Relaxed structures: I-42m Cu2WS4(001) on Fd-3m Si(100)

1 cell of Cu2WS4(001) on 2 of Si(100), with [100] along [001]; the film is strained by +0.6% and +0.6% in the plane and −0.4% along its normal. The learned potential PET-MAD placed the film on the substrate, for up to three pairs of terminations. DFT then relaxed up to 6 Å on each side of the interface, with the rest of the substrate held and the rest of the film rigid, and the same atoms of each slab alone.

The interface (8 Cu, 4 H, 16 S, 34 Si and 4 W atoms), relaxed in r2SCAN+rVV10:
66
Lattice="3.8403 3.8403 0 -3.8403 3.8403 0 0 0 56" pbc="T T F"
H -1.918 5.5 6.623
H 1.923 5.5 6.623
H -1.926 3.691 7.773
H 1.915 3.691 7.773
Si -1.92 2.223 7.997
Si 1.92 2.223 7.997
Si -0.001 1.895 9.288
Si -0.001 5.736 9.288
Si 0 3.818 10.645
Si 0 7.658 10.645
Si -1.921 3.842 12.001
Si 1.92 3.842 12.001
Si -1.92 1.92 13.355
Si 1.92 1.92 13.355
Si 0 1.92 14.713
Si 0 5.76 14.713
Si 0 0 16.071
Si 0 3.84 16.071
Si -1.92 3.84 17.429
Si 1.92 3.84 17.429
Si -1.92 1.92 18.786
Si 1.92 1.92 18.786
Si 0 1.92 20.144
Si 0 5.76 20.144
Si 0 0 21.502
Si 0 3.84 21.502
Si -1.92 3.84 22.86
Si 1.92 3.84 22.86
Si -1.92 1.92 24.217
Si 1.92 1.92 24.217
Si 0 1.919 25.519
Si 0 5.759 25.635
Si 0 0.079 26.942
Si 0 3.759 26.942
Si -1.92 3.839 28.32
Si 1.92 3.839 28.32
Si -1.189 5.759 29.482
Si 1.188 5.759 29.482
S -1.763 5.757 31.701
S 1.76 5.756 31.701
Cu -1.922 3.836 33.084
Cu 1.918 3.836 33.084
W -0.002 5.756 33.209
S -0.002 3.848 34.354
S -0.002 7.664 34.354
S -1.83 1.915 36.873
S 1.827 1.918 36.879
W -0.004 1.913 38.156
Cu -1.921 3.835 38.156
Cu 1.911 3.837 38.158
S -0.003 0.087 39.437
S -0.006 3.737 39.442
S -1.83 5.755 41.904
S 1.827 5.758 41.909
Cu -1.929 3.837 43.188
Cu 1.919 3.835 43.186
W -0.003 5.753 43.186
S -0.003 3.927 44.467
S -0.007 7.577 44.472
S -1.832 1.913 46.982
S 1.818 1.912 46.983
W -0.007 1.911 48.273
Cu -1.925 3.835 48.259
Cu 1.91 3.833 48.258
S -0.008 0.083 49.551
S -0.008 3.738 49.557

The strained slab of I-42m Cu2WS4(001) alone (8 Cu, 16 S and 4 W atoms), relaxed in r2SCAN+rVV10:
28
Lattice="3.8403 3.8403 0 -3.8403 3.8403 0 0 0 32" pbc="T T F"
S -1.836 5.747 7.122
S 1.819 5.747 7.115
Cu -1.926 3.825 8.415
Cu 1.915 3.83 8.413
W -0.007 5.748 8.399
S -0.006 3.924 9.691
S -0.006 7.573 9.689
S -1.832 1.91 12.201
S 1.825 1.913 12.207
W -0.006 1.907 13.484
Cu -1.923 3.83 13.483
Cu 1.909 3.832 13.485
S -0.005 0.082 14.764
S -0.009 3.732 14.769
S -1.832 5.75 17.231
S 1.825 5.753 17.237
Cu -1.931 3.832 18.516
Cu 1.917 3.83 18.513
W -0.006 5.748 18.514
S -0.005 3.922 19.794
S -0.009 7.572 19.799
S -1.834 1.908 22.309
S 1.816 1.907 22.31
W -0.009 1.907 23.601
Cu -1.927 3.83 23.586
Cu 1.908 3.828 23.585
S -0.01 0.077 24.878
S -0.011 3.733 24.885
